Relaxed structures: Pm-3m PrMg(100) on Fm-3m PbSe(100)

5 cells of PrMg(100) on 4 of PbSe(100), with [02-1] along [011]; the film is strained by −0.6% and −0.6% in the plane and +0.9% along its normal. The learned potential PET-MAD placed the film on the substrate, for up to three pairs of terminations. DFT then relaxed up to 6 Å on each side of the interface, with the rest of the substrate held and the rest of the film rigid, and the same atoms of each slab alone.

The interface (15 Mg, 32 Pb, 15 Pr and 32 Se atoms), relaxed in r2SCAN+rVV10:
94
Lattice="8.6904 0 0 0 8.6904 0 0 0 48" pbc="T T F"
Pb 2.167 2.171 6.689
Pb 6.513 2.171 6.689
Se 4.343 4.338 6.668
Se 8.688 4.338 6.668
Pb 2.167 6.516 6.689
Pb 6.513 6.516 6.689
Se 4.343 8.683 6.668
Se 8.688 8.683 6.668
Pb 4.342 0 9.566
Pb 8.687 0 9.566
Se 2.168 2.169 9.573
Se 6.513 2.169 9.573
Pb 4.342 4.345 9.566
Pb 8.687 4.345 9.566
Se 2.168 6.514 9.573
Se 6.513 6.514 9.573
Se 0 0 12.775
Se 4.345 0 12.775
Pb 2.173 2.173 12.775
Pb 6.518 2.173 12.775
Se 0 4.345 12.775
Se 4.345 4.345 12.775
Pb 2.173 6.518 12.775
Pb 6.518 6.518 12.775
Pb 0 0 15.848
Pb 4.345 0 15.848
Se 2.173 2.173 15.848
Se 6.518 2.173 15.848
Pb 0 4.345 15.848
Pb 4.345 4.345 15.848
Se 2.173 6.518 15.848
Se 6.518 6.518 15.848
Se 0 0 18.92
Se 4.345 0 18.92
Pb 2.173 2.173 18.92
Pb 6.518 2.173 18.92
Se 0 4.345 18.92
Se 4.345 4.345 18.92
Pb 2.173 6.518 18.92
Pb 6.518 6.518 18.92
Pb 0 0 21.993
Pb 4.345 0 21.993
Se 2.173 2.173 21.993
Se 6.518 2.173 21.993
Pb 0 4.345 21.993
Pb 4.345 4.345 21.993
Se 2.173 6.518 21.993
Se 6.518 6.518 21.993
Pb 6.603 2.141 24.936
Se 8.68 4.393 24.886
Pb 2.247 6.516 24.946
Pb 6.619 6.513 24.944
Se 8.675 8.684 24.905
Se 4.326 0.01 24.993
Pb 2.279 2.146 24.958
Se 4.316 4.395 24.954
Se 8.237 2.399 27.856
Pb 1.759 0.526 28.038
Pb 1.459 4.686 27.985
Pb 6.356 0.171 28.093
Pb 6.002 4.26 28.059
Se 3.917 2.33 28.382
Se 8.137 6.642 28.389
Se 3.828 6.729 29.809
Pr 8.224 2.43 30.725
Pr 3.154 3.985 30.785
Pr 1.102 7.467 30.788
Pr 4.559 0.747 30.851
Pr 6.534 6.023 30.878
Mg 1.974 1.488 32.812
Mg 5.703 3.291 32.811
Mg 0.425 4.901 32.826
Mg 3.8 6.723 32.76
Mg 7.301 8.627 32.802
Pr 4.67 0.66 34.652
Pr 3.024 4.109 34.653
Pr 6.452 5.927 34.651
Pr 1.213 7.581 34.659
Pr 8.177 2.415 34.782
Mg 2.099 1.536 36.61
Mg 5.575 3.275 36.61
Mg 0.361 5.013 36.61
Mg 3.837 6.751 36.61
Mg 7.313 8.489 36.61
Pr 4.706 0.666 38.649
Pr 8.182 2.404 38.649
Pr 2.968 4.142 38.649
Pr 6.444 5.88 38.649
Pr 1.23 7.618 38.649
Mg 2.104 1.533 40.696
Mg 5.58 3.271 40.696
Mg 0.366 5.009 40.696
Mg 3.842 6.747 40.696
Mg 7.319 8.485 40.696

The strained slab of Pm-3m PrMg(100) alone (15 Mg and 15 Pr atoms), relaxed in r2SCAN+rVV10:
30
Lattice="8.6904 0 0 0 8.6904 0 0 0 23.04" pbc="T T F"
Pr 4.759 1.567 6.752
Pr 8.235 3.305 6.752
Pr 3.021 5.043 6.752
Pr 6.497 6.781 6.752
Pr 1.282 8.519 6.752
Mg 7.366 0.698 8.598
Mg 2.151 2.436 8.598
Mg 5.628 4.174 8.598
Mg 0.413 5.912 8.598
Mg 3.89 7.65 8.598
Pr 4.758 1.567 10.492
Pr 8.235 3.305 10.492
Pr 3.02 5.043 10.492
Pr 6.497 6.781 10.492
Pr 1.282 8.519 10.492
Mg 7.366 0.698 12.451
Mg 2.151 2.436 12.451
Mg 5.628 4.174 12.451
Mg 0.413 5.912 12.451
Mg 3.89 7.65 12.451
Pr 4.758 1.565 14.49
Pr 8.235 3.303 14.49
Pr 3.02 5.042 14.49
Pr 6.497 6.78 14.49
Pr 1.282 8.518 14.49
Mg 7.371 0.694 16.537
Mg 2.157 2.432 16.537
Mg 5.633 4.17 16.537
Mg 0.418 5.908 16.537
Mg 3.895 7.646 16.537

The interface (15 Mg, 32 Pb, 15 Pr and 32 Se atoms), relaxed in r2SCAN+rVV10:
94
Lattice="8.6904 0 0 0 8.6904 0 0 0 48" pbc="T T F"
Pb 2.167 2.171 6.949
Pb 6.513 2.171 6.949
Se 4.343 4.338 6.929
Se 8.688 4.338 6.929
Pb 2.167 6.516 6.949
Pb 6.513 6.516 6.949
Se 4.343 8.683 6.929
Se 8.688 8.683 6.929
Pb 4.342 0 9.827
Pb 8.687 0 9.827
Se 2.168 2.169 9.834
Se 6.513 2.169 9.834
Pb 4.342 4.345 9.827
Pb 8.687 4.345 9.827
Se 2.168 6.514 9.834
Se 6.513 6.514 9.834
Se 0 0 13.036
Se 4.345 0 13.036
Pb 2.173 2.173 13.036
Pb 6.518 2.173 13.036
Se 0 4.345 13.036
Se 4.345 4.345 13.036
Pb 2.173 6.518 13.036
Pb 6.518 6.518 13.036
Pb 0 0 16.108
Pb 4.345 0 16.108
Se 2.173 2.173 16.108
Se 6.518 2.173 16.108
Pb 0 4.345 16.108
Pb 4.345 4.345 16.108
Se 2.173 6.518 16.108
Se 6.518 6.518 16.108
Se 0 0 19.181
Se 4.345 0 19.181
Pb 2.173 2.173 19.181
Pb 6.518 2.173 19.181
Se 0 4.345 19.181
Se 4.345 4.345 19.181
Pb 2.173 6.518 19.181
Pb 6.518 6.518 19.181
Pb 0 0 22.253
Pb 4.345 0 22.253
Se 2.173 2.173 22.253
Se 6.518 2.173 22.253
Pb 0 4.345 22.253
Pb 4.345 4.345 22.253
Se 2.173 6.518 22.253
Se 6.518 6.518 22.253
Se 4.36 0.033 25.248
Pb 2.199 2.2 25.189
Pb 6.483 2.196 25.236
Se 4.341 4.341 25.219
Pb 2.195 6.517 25.213
Pb 6.477 6.522 25.213
Se 0.021 4.369 25.308
Se 0.029 8.677 25.283
Se 6.279 6.459 28.232
Se 6.384 2.194 28.28
Pb 8.276 4.382 28.392
Pb 3.943 8.18 28.41
Pb 8.344 0.112 28.518
Pb 4.179 3.942 29.381
Se 1.933 6.513 29.658
Se 1.859 1.959 29.769
Mg 5.892 6.182 30.808
Mg 6.93 2.566 30.866
Mg 4.04 1.031 30.998
Mg 1.375 4.313 30.974
Mg 8.677 7.454 31.184
Pr 2.929 6.851 32.628
Pr 1.039 1.658 32.809
Pr 4.569 3.539 33.026
Pr 6.313 8.634 33.083
Pr 7.847 5.027 33.216
Mg 3.61 0.77 34.808
Mg 1.925 4.304 34.849
Mg 0.323 7.739 34.787
Mg 7.151 2.459 34.992
Mg 5.306 6.089 34.98
Pr 1.058 1.666 36.833
Pr 4.534 3.404 36.833
Pr 8.01 5.142 36.833
Pr 2.796 6.88 36.833
Pr 6.272 8.618 36.833
Mg 3.669 0.797 38.856
Mg 7.145 2.535 38.856
Mg 1.931 4.273 38.856
Mg 5.407 6.011 38.856
Mg 0.193 7.749 38.856
Pr 1.06 1.662 40.756
Pr 4.536 3.4 40.756
Pr 8.012 5.138 40.756
Pr 2.798 6.877 40.756
Pr 6.274 8.615 40.756

The strained slab of Pm-3m PrMg(100) alone (15 Mg and 15 Pr atoms), relaxed in r2SCAN+rVV10:
30
Lattice="8.6904 0 0 0 8.6904 0 0 0 23.04" pbc="T T F"
Mg 3.644 0.875 6.572
Mg 7.12 2.612 6.572
Mg 1.906 4.351 6.572
Mg 5.382 6.089 6.572
Mg 0.168 7.827 6.572
Pr 6.25 0.006 8.623
Pr 1.036 1.744 8.623
Pr 4.512 3.482 8.623
Pr 7.989 5.22 8.623
Pr 2.774 6.958 8.623
Mg 3.642 0.875 10.632
Mg 7.119 2.613 10.632
Mg 1.904 4.351 10.632
Mg 5.38 6.09 10.632
Mg 0.166 7.828 10.632
Pr 6.248 0.007 12.614
Pr 1.034 1.745 12.614
Pr 4.51 3.483 12.614
Pr 7.986 5.221 12.614
Pr 2.772 6.959 12.614
Mg 3.645 0.876 14.637
Mg 7.121 2.614 14.637
Mg 1.907 4.352 14.637
Mg 5.383 6.09 14.637
Mg 0.169 7.828 14.637
Pr 6.25 0.003 16.537
Pr 1.036 1.741 16.537
Pr 4.512 3.479 16.537
Pr 7.988 5.218 16.537
Pr 2.774 6.956 16.537
